Relaxed structures from a DFT study of interstitial H in amorphous InGaZnO4 of low density (5.53 g/cm³)

They can include metastable forms and reference structures, such as a clean host or a free molecule. Learned potentials proposed many of the starting structures, and made any amorphous part.

A periodic cell (Ga24HIn24O96Zn24, charge +1), relaxed in HSE06:
169
Lattice="12.9385 0 0 0 12.9385 0 0 0 12.9385" pbc="T T T"
O 4.805 5.046 0.007
O 9.164 11.668 0.01
O 10.438 4.236 0.054
O 1.069 8.057 0.286
Ga 7.414 11.16 0.335
O 4.003 9.868 0.479
Ga 3.04 0.451 0.611
O 9.717 7.203 0.572
O 1.222 0.038 0.833
O 5.567 2.208 0.774
O 7.447 5.069 0.834
Ga 9.4 0.405 0.909
Zn 0.698 1.877 0.935
O 2.181 5.287 0.907
O 2.764 2.297 1.21
O 5.574 7.552 1.337
O 11.239 0.075 1.369
O 12.798 3.474 1.392
In 12.763 11.451 1.366
In 4.015 6.141 1.624
Zn 10.759 8.296 1.586
Zn 6.251 3.81 1.686
O 1.681 10.23 1.675
O 4.223 12.595 1.723
O 7.687 0.002 1.751
In 10.813 3.564 1.989
O 7.102 10.306 1.955
Ga 0.845 4.856 2.116
In 8.586 6.272 2.098
O 11.868 9.624 2.143
In 1.039 8.244 2.373
In 3.648 10.712 2.385
In 5.842 0.827 2.487
O 9.725 1.868 2.528
Ga 6.341 8.754 2.536
O 12.886 6.405 2.562
O 4.604 4.418 2.804
Ga 3.22 3.128 2.859
O 2.929 7.412 2.858
O 9.18 4.507 2.979
Zn 10.993 0.28 3.292
O 6.849 2.671 3.274
O 10.246 7.245 3.29
Zn 7.854 11.693 3.296
O 7.457 7.521 3.373
O 1.707 3.941 3.513
O 4.946 9.483 3.643
O 4.234 1.814 3.677
Ga 8.639 2.885 3.694
O 12.537 11.734 3.692
O 11.758 4.258 3.769
Ga 11.572 6.096 3.882
Ga 12.032 9.989 3.992
O 3.165 11.778 4.219
O 6.191 12.525 4.218
O 0.522 8.873 4.277
O 9.551 12.386 4.346
Zn 3.934 7.79 4.372
Zn 9.092 8.426 4.45
O 1.48 1.234 4.638
Ga 3.208 0.659 4.676
In 0.17 2.925 4.682
O 7.861 10.14 4.671
In 5.606 3.555 4.755
O 11.725 1.307 4.874
H 2.671 11.36 4.959
Zn 5.888 10.542 5.055
O 10.638 9.725 5.164
Zn 6.983 6.689 5.279
O 9.014 2.579 5.455
O 7.094 4.793 5.46
In 0.172 12.695 5.517
O 12.06 6.487 5.595
Ga 9.184 11.053 5.6
O 3.804 3.78 5.694
O 5.182 7.215 5.664
Zn 0.697 7.657 5.761
O 8.574 7.438 6.014
In 10.03 0.888 6.109
O 2.531 6.97 6.109
In 6.255 0.295 6.187
Zn 2.617 5.091 6.276
O 3.936 0.769 6.371
O 1.689 11.489 6.441
O 6.152 2.335 6.49
O 12.873 3.864 6.526
O 8.31 12.665 6.641
O 5.694 11.296 6.832
O 11.448 11.935 6.771
In 8.162 3.806 6.934
Ga 11.762 5.319 6.962
Ga 4.098 7.473 7.112
O 0.24 8.82 7.23
O 3.919 9.284 7.271
In 11.404 9.884 7.347
O 9.156 10.217 7.327
O 0.606 0.874 7.43
In 4.21 2.748 7.461
Ga 8.799 8.346 7.516
O 10.128 4.787 7.613
In 2.516 0.042 7.737
Zn 12.54 2.523 7.845
In 1.948 9.92 7.785
O 10.88 1.466 7.983
O 2.563 4.287 8.049
O 10.515 8.134 8.222
Zn 8.191 11.631 8.268
O 12.787 5.955 8.378
Ga 4.928 10.484 8.406
O 8.128 2.461 8.598
O 7.43 8.124 8.681
In 12.211 12.711 8.698
O 7.72 5.037 8.827
O 4.482 6.7 8.772
O 3.292 11.391 8.893
O 3.269 1.538 8.957
O 5.227 3.747 9.021
Ga 1.121 4.851 9.047
Zn 0.218 7.737 8.976
O 12.558 10.684 9.105
O 2.024 8.419 9.21
Zn 6.473 6.506 9.254
O 6.525 11.207 9.338
Ga 9.538 5.063 9.361
O 0.248 3.3 9.603
In 9.643 1.535 9.709
Ga 6.87 3.289 9.658
Zn 3.747 4.729 9.754
O 4.97 9.246 9.941
O 8.601 12.635 9.903
Ga 3.608 7.961 9.958
O 0.981 0.037 10.098
Ga 10.416 8.213 10.083
O 2.147 5.722 10.31
In 7.291 9.359 10.291
O 10.12 3.54 10.38
O 11.067 0.149 10.458
O 6.292 1.47 10.466
In 1.695 1.96 10.478
O 9.909 6.469 10.496
O 9.414 9.705 10.456
Ga 6.866 12.628 10.503
Zn 4.424 1.635 10.583
O 12.192 8.398 10.599
Zn 2.572 11.86 10.701
Ga 12.88 10.098 10.871
O 3.275 3.184 11.11
O 6.314 6.941 11.219
Zn 10.015 11.476 11.243
O 7.184 3.976 11.35
O 1.705 10.309 11.406
In 11.951 3.648 11.51
Zn 12.588 0.08 11.711
O 3.277 0.437 11.723
O 12.546 5.572 11.827
O 3.349 7.768 11.797
O 0.127 1.979 11.976
In 1.5 6.356 12.147
Ga 6.463 5.449 12.245
O 6.966 9.635 12.248
O 12.109 11.16 12.186
O 6.445 12.392 12.242
Zn 8.835 3.539 12.254
Zn 10.752 6.16 12.307
In 5.264 8.502 12.421
O 8.807 1.616 12.518
Zn 6.864 1.373 12.585
Ga 2.33 9.366 12.842
Zn 3.91 3.351 12.903

A periodic cell (Ga24HIn24O96Zn24, charge +1), relaxed in r2SCAN:
169
Lattice="12.9385 0 0 0 12.9385 0 0 0 12.9385" pbc="T T T"
O 10.361 4.276 0.117
O 9.294 11.598 0.055
O 1.016 8.152 0.263
O 9.477 7.342 0.447
O 4.015 9.998 0.4
Ga 7.523 11.141 0.367
Ga 3.103 0.553 0.6
O 5.648 2.119 0.847
O 2.132 5.313 0.779
O 1.289 0.058 0.882
Ga 9.47 0.368 0.888
O 7.364 5.068 0.924
Zn 0.633 1.829 0.972
O 2.741 2.386 1.172
O 5.581 7.678 1.163
O 12.778 3.493 1.288
O 11.313 0.161 1.379
In 12.802 11.47 1.408
In 4.03 6.275 1.512
Zn 10.567 8.417 1.513
Zn 6.158 3.76 1.679
O 1.697 10.238 1.676
O 4.238 12.651 1.734
O 7.803 12.899 1.769
In 10.814 3.55 2.021
O 7.161 10.284 1.98
Ga 0.818 4.867 2.066
O 11.788 9.628 2.126
In 8.495 6.271 2.166
In 0.986 8.27 2.352
In 3.664 10.76 2.363
In 5.915 0.816 2.506
O 12.832 6.418 2.485
Ga 6.308 8.752 2.488
O 9.715 1.884 2.58
Ga 3.245 3.181 2.823
O 4.585 4.509 2.758
O 2.9 7.427 2.824
O 9.226 4.556 3.061
O 10.175 7.287 3.228
Zn 10.957 0.308 3.316
O 6.868 2.702 3.316
Zn 7.898 11.679 3.333
O 7.358 7.514 3.432
O 1.703 3.979 3.463
O 4.916 9.457 3.617
O 4.251 1.875 3.663
O 11.815 4.282 3.74
O 12.503 11.726 3.679
Ga 8.644 2.924 3.756
Ga 11.52 6.118 3.826
Ga 11.941 9.99 3.985
O 3.196 11.821 4.194
O 6.231 12.534 4.219
O 0.444 8.871 4.254
Zn 3.905 7.73 4.373
O 9.564 12.369 4.406
Zn 9.016 8.427 4.522
Ga 3.231 0.703 4.65
O 1.487 1.252 4.622
In 0.196 2.942 4.695
O 7.848 10.133 4.706
In 5.605 3.584 4.758
O 11.718 1.328 4.891
H 2.69 11.412 4.939
Zn 5.848 10.513 5.023
O 10.59 9.704 5.204
Zn 6.923 6.701 5.379
O 9.031 2.576 5.511
O 7.115 4.806 5.484
In 0.164 12.711 5.5
O 11.976 6.501 5.564
O 3.788 3.771 5.688
O 5.078 7.074 5.7
Zn 0.635 7.644 5.715
Ga 9.125 11.052 5.695
O 2.468 6.992 6.08
O 8.461 7.524 6.148
In 6.252 0.27 6.233
In 10.026 0.86 6.164
Zn 2.653 5.125 6.228
O 3.945 0.797 6.359
O 1.716 11.523 6.361
O 6.179 2.351 6.523
O 12.819 3.858 6.548
O 8.312 12.616 6.723
O 5.674 11.264 6.756
O 11.461 11.939 6.77
Ga 11.701 5.319 6.943
In 8.094 3.743 6.993
Ga 4.023 7.461 7.177
O 0.29 8.883 7.168
O 4.067 9.289 7.2
In 11.406 9.885 7.338
O 0.582 0.888 7.439
O 9.156 10.197 7.444
In 4.211 2.746 7.478
In 2.073 9.919 7.624
In 2.509 0.061 7.723
O 10.092 4.782 7.652
Ga 8.812 8.336 7.704
Zn 12.448 2.513 7.86
O 2.57 4.327 8.02
O 10.833 1.428 8.073
O 10.628 8.068 8.195
O 12.738 5.939 8.364
Zn 8.038 11.531 8.358
Ga 4.948 10.504 8.45
O 8.117 2.408 8.693
In 12.188 12.686 8.724
O 4.567 6.679 8.834
Zn 0.437 7.683 8.776
O 2.247 8.226 8.849
O 3.225 11.355 8.836
O 7.69 5.011 8.881
O 3.28 1.529 8.978
Ga 1.088 4.814 9.004
O 5.202 3.7 9.095
O 7.717 8.098 9.117
O 12.399 10.632 9.175
O 6.256 11.581 9.19
Zn 6.518 6.578 9.252
Ga 9.506 5.021 9.402
O 0.202 3.294 9.605
Ga 6.849 3.245 9.74
Zn 3.731 4.796 9.713
In 9.578 1.427 9.846
Ga 3.607 7.961 9.992
Ga 10.879 8.042 10.015
O 4.847 9.313 10.046
O 8.583 12.455 10.032
O 0.971 12.913 10.091
O 2.075 5.754 10.268
In 1.665 1.919 10.438
O 10.1 3.531 10.441
O 11.068 0.086 10.528
O 12.633 8.225 10.546
O 6.307 1.476 10.605
O 9.871 6.509 10.552
Ga 6.799 12.556 10.592
Zn 4.435 1.758 10.653
Zn 2.628 11.867 10.681
O 9.972 9.404 10.851
Ga 0.007 10.064 10.876
O 3.166 3.255 11.042
In 8.281 8.232 11.211
Zn 10.059 11.384 11.245
O 6.541 6.95 11.317
O 1.811 10.237 11.276
O 7.196 3.985 11.407
In 11.942 3.633 11.564
Zn 12.616 0.036 11.737
O 3.265 0.482 11.697
O 3.336 7.762 11.825
O 12.427 5.604 11.867
O 0.12 1.942 11.978
In 1.347 6.513 12.03
In 5.305 8.788 12.196
O 7.18 9.641 12.193
O 12.249 11.113 12.242
Zn 8.835 3.489 12.259
Ga 6.426 5.415 12.309
O 8.883 1.552 12.446
Zn 10.674 6.149 12.437
O 6.46 12.34 12.351
Zn 6.904 1.349 12.621
Zn 3.277 3.801 12.835
Ga 2.348 9.407 12.828
O 4.719 5.088 12.857

A periodic cell (Ga24HIn24O96Zn24, charge +1), relaxed in HSE06:
169
Lattice="12.9385 0 0 0 12.9385 0 0 0 12.9385" pbc="T T T"
O 9.268 11.594 0.041
O 10.382 4.248 0.102
O 1.042 8.123 0.28
Ga 7.511 11.12 0.346
O 3.999 9.994 0.407
O 9.534 7.298 0.502
Ga 3.091 0.54 0.603
O 2.14 5.299 0.787
O 1.277 0.055 0.885
Ga 9.458 0.349 0.887
O 5.667 2.117 0.873
O 7.344 5.096 0.939
Zn 0.653 1.845 0.956
O 2.749 2.376 1.176
O 5.553 7.682 1.163
O 12.78 3.487 1.328
O 11.286 0.125 1.389
In 12.796 11.466 1.405
In 4.042 6.252 1.516
Zn 10.612 8.388 1.551
Zn 6.177 3.761 1.703
O 1.694 10.229 1.683
O 4.234 12.65 1.735
O 7.798 12.912 1.777
In 10.814 3.558 2.019
O 7.166 10.284 1.964
Ga 0.831 4.858 2.078
O 11.805 9.64 2.136
In 8.522 6.272 2.157
In 1.017 8.258 2.362
In 3.653 10.769 2.357
In 5.909 0.817 2.515
O 12.864 6.412 2.509
Ga 6.316 8.754 2.466
O 9.738 1.897 2.599
Ga 3.25 3.176 2.825
O 4.582 4.5 2.75
O 2.916 7.404 2.821
O 9.217 4.548 3.04
Zn 10.966 0.307 3.321
O 6.873 2.7 3.34
O 10.199 7.274 3.258
Zn 7.902 11.683 3.324
O 7.375 7.518 3.398
O 1.707 3.959 3.47
O 4.925 9.477 3.59
O 4.242 1.871 3.675
O 11.805 4.281 3.745
O 12.522 11.728 3.691
Ga 8.656 2.923 3.759
Ga 11.549 6.118 3.843
Ga 11.972 9.993 3.989
O 3.177 11.827 4.19
O 6.231 12.54 4.218
Zn 3.939 7.764 4.342
O 0.461 8.859 4.251
O 9.572 12.376 4.412
Zn 9.039 8.431 4.516
O 1.478 1.259 4.649
Ga 3.217 0.705 4.658
In 0.181 2.94 4.691
O 7.867 10.142 4.693
In 5.62 3.55 4.787
O 11.723 1.324 4.903
H 2.677 11.419 4.934
Zn 5.872 10.519 5.012
O 10.613 9.717 5.201
Zn 6.947 6.686 5.343
O 9.033 2.583 5.518
O 7.099 4.792 5.517
In 0.164 12.71 5.51
O 12.011 6.486 5.575
O 3.829 3.787 5.725
O 5.115 7.133 5.671
Zn 0.656 7.651 5.731
Ga 9.142 11.055 5.684
In 10.023 0.862 6.149
O 2.491 6.984 6.119
O 8.474 7.521 6.125
In 6.25 0.254 6.228
Zn 2.655 5.114 6.265
O 3.934 0.797 6.362
O 1.716 11.523 6.368
O 6.175 2.317 6.534
O 12.815 3.847 6.54
O 8.313 12.622 6.706
O 5.667 11.261 6.752
O 11.47 11.935 6.775
In 8.11 3.745 7
Ga 11.714 5.312 6.95
Ga 4.064 7.47 7.141
O 0.287 8.896 7.172
O 4.045 9.288 7.235
In 11.409 9.891 7.338
O 9.155 10.201 7.424
O 0.584 0.867 7.456
In 4.222 2.733 7.49
In 2.067 9.926 7.632
In 2.511 0.06 7.716
O 10.1 4.791 7.656
Ga 8.814 8.343 7.67
Zn 12.465 2.501 7.852
O 10.836 1.423 8.047
O 2.556 4.306 8.04
O 10.615 8.091 8.197
Zn 8.038 11.541 8.338
O 12.755 5.942 8.359
Ga 4.942 10.512 8.46
O 8.114 2.424 8.696
In 12.186 12.682 8.722
O 4.54 6.699 8.809
Zn 0.41 7.699 8.798
O 3.224 11.37 8.834
O 7.691 5.007 8.87
O 2.178 8.327 8.949
O 3.27 1.526 8.973
Ga 1.086 4.818 9.02
O 7.678 8.093 9.048
O 5.202 3.7 9.099
Zn 6.495 6.555 9.229
O 12.369 10.644 9.184
O 6.264 11.578 9.186
Ga 9.5 5.024 9.399
O 0.204 3.292 9.603
Ga 6.846 3.245 9.749
Zn 3.715 4.775 9.72
In 9.588 1.433 9.796
Ga 3.6 7.981 9.974
Ga 10.837 8.064 10.017
O 4.853 9.317 10.048
O 8.581 12.484 10.006
O 0.958 12.927 10.1
O 2.072 5.757 10.278
In 1.656 1.919 10.431
O 10.107 3.526 10.423
O 11.06 0.106 10.507
O 9.853 6.517 10.539
O 6.296 1.481 10.607
O 12.574 8.249 10.561
Ga 6.805 12.574 10.573
Zn 4.418 1.738 10.652
Zn 2.611 11.867 10.677
O 9.898 9.418 10.816
Ga 12.93 10.073 10.878
O 3.15 3.238 11.048
In 8.198 8.278 11.103
Zn 10.047 11.401 11.237
O 6.537 6.939 11.293
O 1.778 10.264 11.316
O 7.214 3.995 11.405
In 11.941 3.634 11.543
Zn 12.599 0.047 11.729
O 3.261 0.472 11.707
O 3.335 7.774 11.808
O 12.443 5.589 11.86
O 0.116 1.958 11.974
In 1.361 6.49 12.048
Zn 8.853 3.462 12.239
In 5.27 8.779 12.205
O 7.142 9.613 12.198
O 12.226 11.124 12.24
Ga 6.437 5.419 12.31
O 6.47 12.328 12.327
Zn 10.672 6.131 12.415
O 8.872 1.543 12.472
Zn 6.899 1.324 12.636
Zn 3.3 3.789 12.839
O 4.722 5.098 12.841
Ga 2.339 9.402 12.83

A periodic cell (Ga24HIn24O96Zn24, charge +1), relaxed in r2SCAN:
169
Lattice="12.9385 0 0 0 12.9385 0 0 0 12.9385" pbc="T T T"
O 9.148 11.633 0.014
O 10.447 4.211 0.091
O 4.821 4.901 0.141
O 1.015 8.133 0.285
Ga 7.414 11.114 0.365
Ga 3.846 0.89 0.514
O 4.021 9.873 0.501
O 0.988 12.855 0.523
O 9.632 7.195 0.578
O 5.49 1.934 0.785
O 7.442 4.93 0.832
O 2.141 5.285 0.822
Ga 9.391 0.357 0.941
Zn 0.806 1.74 0.907
O 2.797 2.366 1.209
O 5.591 7.525 1.327
In 12.698 11.409 1.355
O 11.162 12.929 1.44
O 12.868 3.327 1.462
Zn 6.037 3.72 1.557
Zn 10.691 8.289 1.583
In 4.019 6.164 1.656
O 1.68 10.224 1.726
O 4.312 12.627 1.789
O 7.728 12.86 1.812
In 10.854 3.486 2.001
O 7.108 10.262 1.994
Ga 0.818 4.809 2.105
In 8.528 6.211 2.112
O 11.836 9.582 2.167
In 0.992 8.235 2.384
In 3.64 10.767 2.389
O 12.854 6.37 2.507
In 5.962 0.757 2.643
O 9.71 1.834 2.557
Ga 6.316 8.72 2.565
O 4.594 4.421 2.844
Ga 3.224 3.123 2.917
O 2.883 7.37 2.884
O 9.234 4.499 3.011
O 6.846 2.679 3.208
Zn 10.982 0.247 3.343
O 10.216 7.232 3.285
Zn 7.901 11.594 3.338
O 7.418 7.474 3.408
O 1.729 3.989 3.538
O 4.259 1.801 3.703
Ga 8.633 2.887 3.687
O 4.92 9.462 3.667
O 12.53 11.707 3.735
O 11.785 4.24 3.763
Ga 11.543 6.074 3.857
Ga 12.007 9.968 4.023
O 0.502 8.848 4.298
O 3.193 11.771 4.255
O 6.248 12.453 4.323
Zn 3.897 7.784 4.396
O 9.547 12.334 4.402
Zn 9.086 8.382 4.471
O 1.495 1.22 4.631
Ga 3.226 0.65 4.708
In 0.182 2.9 4.675
In 5.625 3.555 4.729
O 7.854 10.068 4.724
O 11.724 1.282 4.909
H 2.715 11.338 5.003
Zn 5.87 10.493 5.102
O 10.626 9.681 5.207
Zn 6.966 6.683 5.309
O 8.99 2.53 5.449
O 7.11 4.788 5.451
O 3.793 3.759 5.649
O 12.034 6.479 5.572
In 0.186 12.67 5.555
O 5.172 7.229 5.688
Ga 9.165 11.006 5.662
Zn 0.686 7.625 5.766
O 8.583 7.382 6.041
O 2.529 6.969 6.086
In 10.023 0.852 6.152
Zn 2.616 5.089 6.189
In 6.258 0.259 6.289
O 3.956 0.751 6.406
O 6.172 2.34 6.495
O 12.865 3.853 6.519
O 1.718 11.477 6.489
O 8.315 12.613 6.717
O 11.455 11.908 6.827
In 8.15 3.758 6.937
Ga 11.729 5.299 6.933
O 5.668 11.244 6.877
Ga 4.076 7.463 7.136
O 0.259 8.775 7.239
O 0.614 0.873 7.447
In 4.204 2.752 7.436
O 3.881 9.257 7.381
In 11.42 9.845 7.364
O 9.164 10.166 7.385
Ga 8.815 8.287 7.549
O 10.106 4.754 7.61
In 2.531 0.024 7.809
Zn 12.493 2.504 7.821
In 1.894 9.952 7.912
O 10.87 1.431 8.03
O 2.582 4.326 7.994
O 10.543 8.071 8.24
O 12.75 5.933 8.349
Zn 8.272 11.596 8.36
Ga 4.928 10.458 8.476
O 8.152 2.402 8.608
O 7.432 8.079 8.712
O 7.704 4.995 8.848
O 4.472 6.666 8.8
In 12.242 12.696 8.759
O 3.27 1.585 8.953
Ga 1.106 4.83 8.983
Zn 0.226 7.683 8.952
O 3.332 11.398 8.996
O 5.215 3.673 9.078
O 12.698 10.647 9.091
Zn 6.477 6.471 9.288
O 1.991 8.412 9.306
Ga 9.538 5.034 9.37
O 6.552 11.16 9.371
O 0.211 3.304 9.543
Ga 6.907 3.257 9.661
Zn 3.746 4.82 9.657
In 9.664 1.499 9.799
Ga 3.595 7.941 10
O 4.978 9.203 10.037
O 8.633 12.589 9.99
O 1.066 0.017 10.104
Ga 10.462 8.159 10.107
O 2.083 5.742 10.267
In 7.362 9.332 10.325
In 1.684 1.987 10.425
O 10.101 3.533 10.408
O 6.325 1.441 10.495
Zn 4.477 1.859 10.525
O 9.889 6.436 10.523
O 9.479 9.671 10.467
Ga 6.862 12.586 10.54
O 11.16 0.159 10.555
O 12.251 8.33 10.6
Zn 2.654 11.932 10.847
Ga 0 10.042 10.874
O 3.21 3.31 11.036
O 6.261 6.862 11.239
Zn 10.135 11.406 11.332
O 7.165 3.91 11.375
O 1.75 10.344 11.436
In 11.947 3.647 11.494
O 3.438 0.568 11.71
Zn 12.742 0.029 11.806
O 3.332 7.699 11.841
O 12.489 5.589 11.878
O 0.216 2.069 11.954
In 1.39 6.5 12.054
O 12.028 11.02 12.142
Ga 6.429 5.378 12.26
O 7.01 9.57 12.289
O 6.414 12.341 12.281
Zn 8.793 3.551 12.368
Zn 10.697 6.138 12.36
In 5.252 8.501 12.401
Zn 6.904 1.33 12.571
O 8.814 1.602 12.555
Zn 3.19 3.848 12.82
Ga 2.311 9.441 12.918

A periodic cell (Ga24HIn24O96Zn24, charge +1), relaxed in HSE06:
169
Lattice="12.9385 0 0 0 12.9385 0 0 0 12.9385" pbc="T T T"
O 9.126 11.627 0.004
O 10.454 4.2 0.086
O 4.819 4.894 0.158
O 1.044 8.111 0.294
Ga 7.405 11.087 0.348
Ga 3.865 0.885 0.519
O 4.018 9.857 0.505
O 0.94 12.853 0.526
O 9.649 7.176 0.597
O 5.498 1.926 0.808
O 2.146 5.274 0.829
Ga 9.374 0.336 0.949
Zn 0.815 1.748 0.889
O 7.429 4.941 0.853
O 2.805 2.35 1.21
O 5.568 7.518 1.342
In 12.678 11.402 1.343
O 12.861 3.325 1.46
O 11.127 12.889 1.457
Zn 6.046 3.715 1.581
Zn 10.697 8.282 1.602
In 4.022 6.138 1.68
O 1.683 10.214 1.722
O 4.324 12.618 1.789
O 7.723 12.863 1.83
In 10.853 3.49 1.997
O 7.124 10.241 1.978
Ga 0.817 4.796 2.11
In 8.54 6.207 2.115
O 11.834 9.596 2.164
In 1.021 8.225 2.384
In 3.633 10.77 2.376
O 12.879 6.369 2.515
O 9.732 1.846 2.576
Ga 6.319 8.714 2.561
In 5.961 0.753 2.655
Ga 3.228 3.109 2.917
O 4.594 4.405 2.858
O 2.895 7.352 2.89
O 9.235 4.496 3.005
O 6.85 2.67 3.236
O 10.23 7.224 3.295
Zn 7.9 11.586 3.333
Zn 10.985 0.239 3.352
O 7.426 7.468 3.396
O 1.726 3.959 3.531
O 4.924 9.472 3.649
O 4.249 1.788 3.708
Ga 8.643 2.887 3.692
O 11.799 4.243 3.744
O 12.537 11.706 3.751
Ga 11.566 6.075 3.856
Ga 12.021 9.969 4.016
O 3.174 11.771 4.242
O 0.499 8.832 4.28
O 6.246 12.454 4.323
Zn 3.905 7.807 4.396
O 9.55 12.34 4.417
Zn 9.096 8.375 4.481
Ga 3.211 0.645 4.713
O 1.485 1.223 4.656
In 0.171 2.896 4.674
O 7.865 10.076 4.717
In 5.635 3.535 4.753
O 11.725 1.281 4.918
H 2.694 11.341 4.985
Zn 5.881 10.495 5.095
O 10.637 9.688 5.201
Zn 6.965 6.677 5.31
O 8.993 2.547 5.458
O 7.094 4.78 5.487
O 12.046 6.464 5.572
In 0.178 12.671 5.562
O 3.822 3.763 5.676
O 5.179 7.255 5.691
Ga 9.174 11.007 5.657
Zn 0.689 7.629 5.767
In 10.014 0.859 6.137
O 2.538 6.968 6.09
O 8.568 7.402 6.052
Zn 2.636 5.089 6.209
In 6.258 0.251 6.279
O 3.944 0.746 6.405
O 6.16 2.31 6.499
O 12.846 3.841 6.508
O 1.714 11.485 6.484
O 8.311 12.63 6.708
O 11.463 11.903 6.833
In 8.169 3.773 6.947
Ga 11.736 5.296 6.937
O 5.672 11.249 6.875
Ga 4.078 7.48 7.132
O 0.259 8.794 7.228
In 4.213 2.739 7.442
O 3.871 9.272 7.362
In 11.424 9.854 7.356
O 9.164 10.18 7.376
O 0.611 0.858 7.463
O 10.109 4.77 7.619
Ga 8.813 8.308 7.552
In 2.527 0.025 7.797
Zn 12.502 2.497 7.818
In 1.897 9.957 7.892
O 10.87 1.426 8.004
O 2.574 4.325 8.005
O 10.539 8.104 8.238
O 12.769 5.942 8.335
Zn 8.266 11.613 8.345
Ga 4.918 10.472 8.462
O 8.155 2.432 8.613
O 7.454 8.086 8.735
O 4.468 6.681 8.793
In 12.244 12.69 8.755
O 3.259 1.583 8.944
O 7.706 5.003 8.859
Zn 0.222 7.701 8.947
Ga 1.106 4.841 8.995
O 3.321 11.406 8.979
O 5.211 3.662 9.081
O 12.696 10.655 9.087
Zn 6.481 6.489 9.304
O 1.996 8.428 9.284
Ga 9.534 5.033 9.377
O 6.552 11.183 9.367
O 0.213 3.313 9.539
Zn 3.741 4.82 9.648
Ga 6.904 3.266 9.671
In 9.678 1.506 9.754
Ga 3.597 7.964 9.984
O 4.986 9.215 9.993
O 8.63 12.623 9.969
O 1.061 0.031 10.114
Ga 10.447 8.175 10.101
O 2.081 5.745 10.279
In 7.336 9.363 10.313
In 1.673 1.995 10.409
O 10.114 3.524 10.401
O 11.155 0.167 10.527
O 6.32 1.45 10.506
Zn 4.461 1.846 10.52
O 9.902 6.442 10.512
O 9.451 9.673 10.468
Ga 6.872 12.605 10.532
O 12.234 8.348 10.588
Zn 2.644 11.936 10.839
Ga 12.934 10.051 10.865
O 3.192 3.299 11.036
O 6.232 6.843 11.256
Zn 10.13 11.406 11.33
O 7.178 3.921 11.38
O 1.738 10.346 11.442
In 11.95 3.654 11.494
O 3.455 0.554 11.724
Zn 12.731 0.037 11.795
O 3.334 7.722 11.817
O 0.216 2.083 11.94
O 12.501 5.583 11.88
In 1.401 6.482 12.068
O 12.018 11.023 12.129
Ga 6.426 5.367 12.279
Zn 10.694 6.129 12.347
O 6.978 9.555 12.271
O 6.427 12.329 12.268
Zn 8.806 3.528 12.36
In 5.244 8.472 12.418
Zn 6.899 1.308 12.584
O 8.801 1.599 12.599
Zn 3.2 3.837 12.822
Ga 2.314 9.435 12.91
